Relaxed structures: Im-3m Ir3Ge7(100) on P63/mmc C(0001)

1 cell of Ir3Ge7(100) on 15 of C(0001), with [010] along [7-5-20]; the film is strained by +4.0% and +0.1% in the plane and −1.3% along its normal. The learned potential PET-MAD placed the film on the substrate, for up to three pairs of terminations. DFT then relaxed up to 6 Å on each side of the interface, with the rest of the substrate held and the rest of the film rigid, and the same atoms of each slab alone.

The strained slab of Im-3m Ir3Ge7(100) alone (42 Ge and 18 Ir atoms), relaxed in r2SCAN+rVV10:
60
Lattice="-2.456 8.5078 0 -8.596 -2.1269 0 0 0 25.6" pbc="T T F"
Ge -7.818 2.762 6.646
Ge -5.811 6.237 6.646
Ge -8.446 5.441 6.714
Ge -5.1 3.508 6.766
Ir -1.137 1.222 7.129
Ge -7.439 -0.25 7.378
Ge -3.014 7.414 7.38
Ge -3.561 0.765 7.769
Ge -1.956 3.547 7.764
Ir -5.195 -1.1 8.12
Ir -5.973 1.606 8.14
Ir -9.753 3.767 8.12
Ir -3.889 5.215 8.141
Ge -7.871 2.705 9.429
Ge -5.791 6.309 9.43
Ge -5.002 3.451 9.536
Ge -8.749 5.614 9.473
Ir -1.474 1.412 9.569
Ge -5.659 0.255 10.2
Ge -2.561 5.617 10.2
Ge -8.209 -1.79 10.909
Ir -6.896 4.544 10.934
Ge -2.394 -0.379 10.964
Ge -8.977 0.978 10.962
Ge -3.207 2.414 10.97
Ge -4.753 5.077 12.35
Ir -7.05 -0.035 12.353
Ir -4.303 0.623 12.353
Ge -6.283 2.421 12.352
Ge -9.054 4.021 12.352
Ir -2.202 4.258 12.352
Ge -7.525 6.675 12.352
Ir -3.012 6.965 12.353
Ge -8.95 1 13.746
Ir -6.901 4.546 13.734
Ge -8.165 -1.817 13.794
Ge -2.401 -0.414 13.753
Ge -3.196 2.405 13.786
Ge -5.674 0.285 14.509
Ge -2.605 5.605 14.51
Ir -1.383 1.365 15.026
Ge -5.014 3.444 15.209
Ge -8.796 5.628 15.208
Ge -7.938 2.74 15.266
Ge -5.859 6.341 15.269
Ir -5.275 -1.089 16.561
Ir -6.075 1.657 16.569
Ir -9.807 3.811 16.573
Ir -3.989 5.256 16.562
Ge -7.599 -0.21 17.33
Ge -2.051 3.669 17.291
Ge -3.738 0.738 17.361
Ge -3.157 7.489 17.395
Ir -1.366 1.325 17.478
Ge -7.846 2.908 18.091
Ge -5.167 3.533 18.1
Ge -8.634 5.542 18.103
Ge -5.963 6.158 18.093
Ge -5.682 0.283 18.977
Ge -2.602 5.546 18.979

The interface (120 C, 42 Ge and 18 Ir atoms), relaxed in r2SCAN+rVV10:
180
Lattice="-2.456 8.5078 0 -8.596 -2.1269 0 0 0 40.32" pbc="T T F"
C -8.615 -0.713 7.221
C -6.159 -0.713 7.221
C -3.703 -0.713 7.221
C -7.387 -0.005 7.221
C -4.931 -0.005 7.221
C -2.475 -0.005 7.221
C -0.019 -0.005 7.221
C -7.387 1.413 7.221
C -4.931 1.414 7.221
C -2.475 1.414 7.221
C -8.615 2.122 7.221
C -6.159 2.122 7.221
C -3.703 2.122 7.221
C -1.247 2.122 7.221
C -8.615 3.541 7.221
C -6.159 3.54 7.221
C -3.703 3.541 7.221
C -1.247 3.541 7.221
C -9.843 4.249 7.221
C -7.387 4.249 7.221
C -4.931 4.249 7.221
C -2.475 4.249 7.221
C -9.843 5.668 7.221
C -7.387 5.668 7.221
C -4.931 5.668 7.221
C -2.475 5.668 7.221
C -8.615 6.376 7.221
C -6.159 6.376 7.221
C -3.703 6.376 7.221
C -3.703 7.794 7.221
C -7.374 -1.42 10.724
C -7.374 -0.002 10.724
C -4.918 -0.002 10.724
C -2.462 -0.002 10.724
C -0.006 -0.002 10.724
C -8.602 0.707 10.724
C -6.146 0.707 10.724
C -3.69 0.707 10.724
C -1.234 0.707 10.724
C -8.602 2.125 10.724
C -6.146 2.125 10.724
C -3.69 2.125 10.724
C -1.234 2.125 10.724
C -9.83 2.834 10.724
C -7.374 2.834 10.724
C -4.918 2.834 10.724
C -2.462 2.834 10.724
C -9.83 4.252 10.724
C -7.374 4.252 10.724
C -4.918 4.252 10.724
C -2.462 4.252 10.724
C -8.602 4.961 10.724
C -6.146 4.961 10.724
C -3.69 4.961 10.724
C -8.602 6.379 10.724
C -6.146 6.379 10.724
C -3.69 6.379 10.724
C -7.374 7.088 10.724
C -4.918 7.088 10.724
C -2.462 7.088 10.724
C -8.642 -0.728 14.104
C -6.188 -0.724 14.103
C -3.731 -0.724 14.104
C -7.418 -0.014 14.104
C -4.961 -0.015 14.104
C -2.505 -0.016 14.104
C -7.415 1.402 14.106
C -4.956 1.402 14.104
C -2.503 1.401 14.104
C -8.647 2.109 14.107
C -6.188 2.111 14.104
C -3.732 2.113 14.104
C -1.276 2.11 14.105
C -8.642 3.526 14.107
C -6.187 3.527 14.104
C -3.729 3.529 14.105
C -1.277 3.527 14.107
C -9.871 4.241 14.106
C -7.417 4.237 14.104
C -4.961 4.237 14.104
C -2.505 4.243 14.106
C -9.869 5.658 14.104
C -7.414 5.654 14.104
C -4.961 5.654 14.104
C -2.502 5.659 14.107
C -8.643 6.367 14.103
C -6.19 6.367 14.104
C -3.736 6.363 14.105
C -3.731 7.779 14.104
C -2.505 8.491 14.103
C -4.848 4.167 17.449
C -10.989 6.296 17.447
C -7.306 -1.503 17.455
C -7.306 -0.086 17.468
C -4.849 -0.088 17.48
C -2.394 -0.085 17.471
C -8.536 0.624 17.474
C -6.081 0.623 17.474
C -3.625 0.626 17.476
C -1.168 0.624 17.458
C -8.535 2.04 17.481
C -6.077 2.04 17.469
C -3.622 2.042 17.471
C -1.166 2.04 17.469
C -9.765 2.751 17.478
C -7.309 2.75 17.474
C -4.854 2.751 17.455
C -2.396 2.752 17.473
C -9.761 4.167 17.471
C -7.305 4.166 17.47
C -2.393 4.168 17.471
C -8.535 4.877 17.473
C -6.08 4.876 17.459
C -3.624 4.88 17.46
C -8.531 6.293 17.47
C -6.077 6.293 17.472
C -3.622 6.297 17.465
C -7.307 7.004 17.476
C -4.853 7.007 17.472
C -2.397 7.006 17.46
Ge -8.392 -1.573 20.613
Ge -5.394 3.684 20.616
Ge -3.203 1.041 21.447
Ge -7.436 6.47 21.447
Ge -5.943 0.575 21.626
Ge -4.686 6.935 21.617
Ir -9.648 2.682 22.047
Ge -3.417 4.2 22.14
Ge -8.979 0.334 22.193
Ge -10.273 5.044 22.217
Ge -7.287 3.307 22.278
Ir -7.01 -1.223 23.041
Ir -1.173 0.229 23.041
Ir -4.929 2.393 23.049
Ir -5.725 5.118 23.039
Ge -3.041 1.324 24.289
Ge -7.591 6.207 24.294
Ge -5.977 0.591 24.414
Ge -4.657 6.919 24.404
Ir -9.596 2.705 24.508
Ge -8.387 -1.555 25.083
Ge -5.305 3.763 25.085
Ir -4.08 -0.491 25.837
Ge -7.821 1.671 25.84
Ge -2.79 5.857 25.832
Ge -2.017 3.083 25.855
Ge -8.593 4.452 25.86
Ge -6.229 -1.017 27.246
Ir -8.783 -0.199 27.247
Ge -1.928 0.039 27.244
Ge -4.7 1.637 27.247
Ir -6.682 3.436 27.247
Ir -3.934 4.093 27.247
Ir -10.43 5.601 27.247
Ge -5.915 5.891 27.246
Ir -4.078 -0.49 28.642
Ge -2.03 3.06 28.649
Ge -8.586 4.463 28.647
Ge -7.798 1.653 28.692
Ge -2.819 5.87 28.69
Ge -8.378 -1.56 29.395
Ge -5.309 3.759 29.395
Ir -9.606 2.699 29.933
Ge -5.958 0.589 30.093
Ge -4.656 6.928 30.095
Ge -3.043 1.309 30.168
Ge -7.577 6.215 30.166
Ir -7.005 -1.217 31.457
Ir -1.16 0.235 31.45
Ir -4.919 2.403 31.453
Ir -5.705 5.122 31.452
Ge -8.934 0.36 32.131
Ge -7.249 3.277 32.121
Ge -3.371 4.24 32.124
Ge -10.289 5.03 32.118
Ir -9.606 2.695 32.409
Ge -5.811 0.507 32.919
Ge -4.811 7.018 32.916
Ge -3.103 1.201 32.999
Ge -7.516 6.321 32.993

The strained slab of Im-3m Ir3Ge7(100) alone (42 Ge and 18 Ir atoms), relaxed in r2SCAN+rVV10:
60
Lattice="-2.456 8.5078 0 -8.596 -2.1269 0 0 0 25.6" pbc="T T F"
Ge -8.312 -1.604 6.591
Ge -5.245 3.729 6.59
Ge -3.082 1.087 7.463
Ge -7.39 6.387 7.466
Ge -5.798 0.519 7.608
Ge -4.671 6.958 7.611
Ir -9.535 2.666 8.048
Ge -8.868 0.313 8.182
Ge -7.166 3.274 8.209
Ge -3.311 4.196 8.189
Ge -10.195 5.021 8.217
Ir -6.926 -1.242 9.031
Ir -1.087 0.209 9.033
Ir -4.84 2.376 9.032
Ir -5.633 5.102 9.032
Ge -2.959 1.301 10.293
Ge -7.508 6.184 10.297
Ge -5.896 0.576 10.399
Ge -4.576 6.904 10.402
Ir -9.532 2.684 10.505
Ge -8.306 -1.572 11.073
Ge -5.234 3.741 11.073
Ir -4.006 -0.509 11.834
Ge -7.75 1.652 11.829
Ge -1.945 3.064 11.85
Ge -2.719 5.839 11.83
Ge -8.523 4.429 11.852
Ge -6.156 -1.035 13.239
Ir -8.71 -0.217 13.24
Ge -1.855 0.021 13.237
Ge -4.627 1.619 13.239
Ir -6.609 3.417 13.24
Ir -3.861 4.075 13.24
Ir -10.356 5.583 13.239
Ge -5.841 5.873 13.239
Ir -4.005 -0.508 14.635
Ge -1.956 3.041 14.642
Ge -8.512 4.445 14.639
Ge -7.724 1.635 14.684
Ge -2.746 5.852 14.682
Ge -8.305 -1.578 15.388
Ge -5.235 3.741 15.387
Ir -9.532 2.681 15.926
Ge -5.885 0.571 16.086
Ge -4.582 6.909 16.087
Ge -2.97 1.29 16.161
Ge -7.503 6.196 16.159
Ir -6.932 -1.235 17.45
Ir -1.086 0.216 17.443
Ir -4.845 2.385 17.446
Ir -5.631 5.104 17.445
Ge -8.861 0.342 18.124
Ge -7.176 3.258 18.113
Ge -3.297 4.222 18.117
Ge -10.216 5.011 18.111
Ir -9.533 2.677 18.402
Ge -5.738 0.489 18.912
Ge -4.737 7 18.909
Ge -3.029 1.183 18.991
Ge -7.442 6.302 18.985

The interface (120 C, 42 Ge and 18 Ir atoms), relaxed in r2SCAN+rVV10:
180
Lattice="-2.456 8.5078 0 -8.596 -2.1269 0 0 0 40.32" pbc="T T F"
C -8.615 -0.713 7.004
C -6.159 -0.713 7.004
C -3.703 -0.713 7.004
C -7.387 -0.005 7.004
C -4.931 -0.005 7.004
C -2.475 -0.005 7.004
C -0.019 -0.005 7.004
C -7.387 1.413 7.004
C -4.931 1.414 7.004
C -2.475 1.414 7.004
C -8.615 2.122 7.004
C -6.159 2.122 7.004
C -3.703 2.122 7.004
C -1.247 2.122 7.004
C -8.615 3.541 7.004
C -6.159 3.54 7.004
C -3.703 3.541 7.004
C -1.247 3.541 7.004
C -9.843 4.249 7.004
C -7.387 4.249 7.004
C -4.931 4.249 7.004
C -2.475 4.249 7.004
C -9.843 5.668 7.004
C -7.387 5.668 7.004
C -4.931 5.668 7.004
C -2.475 5.668 7.004
C -8.615 6.376 7.004
C -6.159 6.376 7.004
C -3.703 6.376 7.004
C -3.703 7.794 7.004
C -7.374 -1.42 10.508
C -7.374 -0.002 10.508
C -4.918 -0.002 10.508
C -2.462 -0.002 10.508
C -0.006 -0.002 10.508
C -8.602 0.707 10.508
C -6.146 0.707 10.508
C -3.69 0.707 10.508
C -1.234 0.707 10.508
C -8.602 2.125 10.508
C -6.146 2.125 10.508
C -3.69 2.125 10.508
C -1.234 2.125 10.508
C -9.83 2.834 10.508
C -7.374 2.834 10.508
C -4.918 2.834 10.508
C -2.462 2.834 10.508
C -9.83 4.252 10.508
C -7.374 4.252 10.508
C -4.918 4.252 10.508
C -2.462 4.252 10.508
C -8.602 4.961 10.508
C -6.146 4.961 10.508
C -3.69 4.961 10.508
C -8.602 6.379 10.508
C -6.146 6.379 10.508
C -3.69 6.379 10.508
C -7.374 7.088 10.508
C -4.918 7.088 10.508
C -2.462 7.088 10.508
C -8.667 -0.613 13.825
C -6.21 -0.614 13.816
C -3.758 -0.613 13.819
C -7.44 0.097 13.82
C -4.987 0.099 13.82
C -2.531 0.096 13.824
C -0.074 0.097 13.823
C -7.44 1.514 13.824
C -4.984 1.515 13.823
C -2.527 1.513 13.828
C -8.671 2.223 13.828
C -6.215 2.225 13.824
C -3.757 2.223 13.829
C -1.301 2.225 13.827
C -8.667 3.64 13.825
C -6.212 3.641 13.825
C -3.758 3.64 13.83
C -1.302 3.642 13.83
C -9.897 4.352 13.827
C -7.442 4.352 13.824
C -4.987 4.352 13.828
C -2.533 4.351 13.833
C -9.895 5.768 13.821
C -7.439 5.768 13.818
C -4.983 5.768 13.826
C -2.526 5.768 13.83
C -8.67 6.478 13.818
C -6.213 6.478 13.821
C -3.757 6.478 13.826
C -3.756 7.895 13.827
C -8.577 -2.041 17.137
C -7.353 -1.329 17.101
C -7.349 0.089 17.113
C -4.891 0.087 17.105
C -6.123 0.799 17.114
C -3.668 0.799 17.143
C -6.118 2.215 17.146
C -7.346 4.342 17.146
C -8.577 5.051 17.129
C -6.12 5.053 17.141
C -8.578 6.467 17.088
C -6.118 6.468 17.12
C -7.349 7.176 17.088
C -4.895 7.18 17.142
C -2.437 0.088 17.153
C -8.579 0.8 17.15
C -1.211 0.798 17.156
C -8.573 2.216 17.17
C -3.662 2.215 17.165
C -1.207 2.213 17.167
C -9.805 2.924 17.182
C -7.349 2.927 17.153
C -4.893 2.926 17.165
C -2.436 2.925 17.181
C -9.801 4.341 17.161
C -4.889 4.343 17.167
C -2.434 4.341 17.186
C -3.663 5.054 17.179
C -3.664 6.47 17.165
C -2.437 7.178 17.16
Ge -5.874 -1.06 20.046
Ge -6.932 5.477 20.728
Ge -4.547 6.49 20.672
Ge -6.587 2.757 20.751
Ge -3.37 3.477 20.786
Ir -8.224 -0.821 20.858
Ge -10.23 5.411 21.215
Ge -2.068 1.016 21.768
Ge -9.209 1.54 21.784
Ir -2.599 5.469 22.122
Ir -3.875 -0.807 22.162
Ir -4.669 1.878 22.206
Ir -8.428 3.956 22.153
Ge -6.4 0.046 22.264
Ge -4.453 6.596 23.428
Ir -8.651 -0.372 23.469
Ge -6.516 3.039 23.502
Ge -3.698 3.741 23.532
Ge -7.405 5.856 23.481
Ge -9.827 3.764 24.2
Ge -4.231 0.526 24.255
Ge -6.81 -1.516 24.899
Ge -0.999 -0.075 24.903
Ge -1.83 2.713 24.912
Ge -7.593 1.295 24.974
Ir -5.532 4.855 24.968
Ir -5.677 0.257 26.361
Ir -2.93 0.915 26.36
Ir -9.425 2.423 26.36
Ge -4.91 2.713 26.359
Ge -7.681 4.313 26.359
Ir -10.235 5.131 26.361
Ge -3.379 5.369 26.357
Ge -6.152 6.966 26.36
Ir -5.53 4.84 27.748
Ge -6.791 -1.528 27.801
Ge -1.024 -0.121 27.762
Ge -7.581 1.29 27.754
Ge -1.817 2.695 27.802
Ge -4.302 0.581 28.514
Ge -9.832 3.768 28.51
Ir -8.597 -0.476 29.038
Ge -3.654 3.736 29.217
Ge -7.414 5.924 29.214
Ge -6.579 3.041 29.275
Ge -4.492 6.635 29.279
Ir -3.905 -0.785 30.568
Ir -4.721 1.949 30.569
Ir -8.457 4.115 30.578
Ir -2.614 5.552 30.569
Ge -9.292 1.84 31.205
Ge -10.39 5.682 31.234
Ge -6.246 0.09 31.326
Ge -2.388 1.044 31.416
Ir -8.612 -0.496 31.501
Ge -6.5 3.185 32.097
Ge -3.793 3.821 32.078
Ge -7.277 5.847 32.085
Ge -4.575 6.48 32.102
Ge -4.345 0.576 32.989

The strained slab of Im-3m Ir3Ge7(100) alone (42 Ge and 18 Ir atoms), relaxed in r2SCAN+rVV10:
60
Lattice="-2.456 8.5078 0 -8.596 -2.1269 0 0 0 26.88" pbc="T T F"
Ge -6.747 -1.18 6.842
Ge -4.73 6.467 7.795
Ge -6.688 2.984 7.917
Ge -3.762 3.701 7.95
Ge -7.339 5.751 7.948
Ir -8.704 -0.731 8.145
Ge -2.486 0.962 8.534
Ge -10.482 5.505 8.615
Ge -9.346 1.597 9.044
Ge -6.469 0.035 9.222
Ir -4.794 1.917 9.347
Ir -2.719 5.475 9.348
Ir -4.032 -0.797 9.361
Ir -8.566 4.022 9.359
Ge -4.58 6.628 10.609
Ir -8.561 -0.364 10.747
Ge -6.621 3.065 10.678
Ge -3.758 3.708 10.736
Ge -7.507 5.873 10.719
Ge -4.311 0.574 11.424
Ge -9.921 3.77 11.418
Ge -6.841 -1.501 12.133
Ge -1.047 -0.051 12.09
Ge -1.829 2.695 12.107
Ge -7.607 1.332 12.187
Ir -5.59 4.866 12.166
Ir -5.727 0.276 13.559
Ir -2.98 0.933 13.559
Ir -9.475 2.441 13.558
Ge -4.96 2.731 13.557
Ge -7.731 4.331 13.557
Ir -10.284 5.149 13.559
Ge -3.429 5.387 13.556
Ge -6.202 6.985 13.558
Ir -5.58 4.858 14.946
Ge -6.841 -1.509 14.999
Ge -1.074 -0.102 14.96
Ge -7.631 1.309 14.953
Ge -1.867 2.713 15
Ge -4.352 0.599 15.713
Ge -9.882 3.786 15.709
Ir -8.647 -0.457 16.236
Ge -3.704 3.755 16.415
Ge -7.464 5.943 16.413
Ge -6.629 3.059 16.473
Ge -4.542 6.654 16.478
Ir -3.955 -0.767 17.766
Ir -4.771 1.967 17.768
Ir -8.507 4.134 17.777
Ir -2.664 5.57 17.768
Ge -9.342 1.859 18.403
Ge -10.44 5.7 18.433
Ge -6.296 0.108 18.524
Ge -2.438 1.062 18.615
Ir -8.662 -0.478 18.699
Ge -6.55 3.203 19.296
Ge -3.843 3.839 19.277
Ge -7.327 5.865 19.283
Ge -4.625 6.499 19.3
Ge -4.394 0.594 20.187
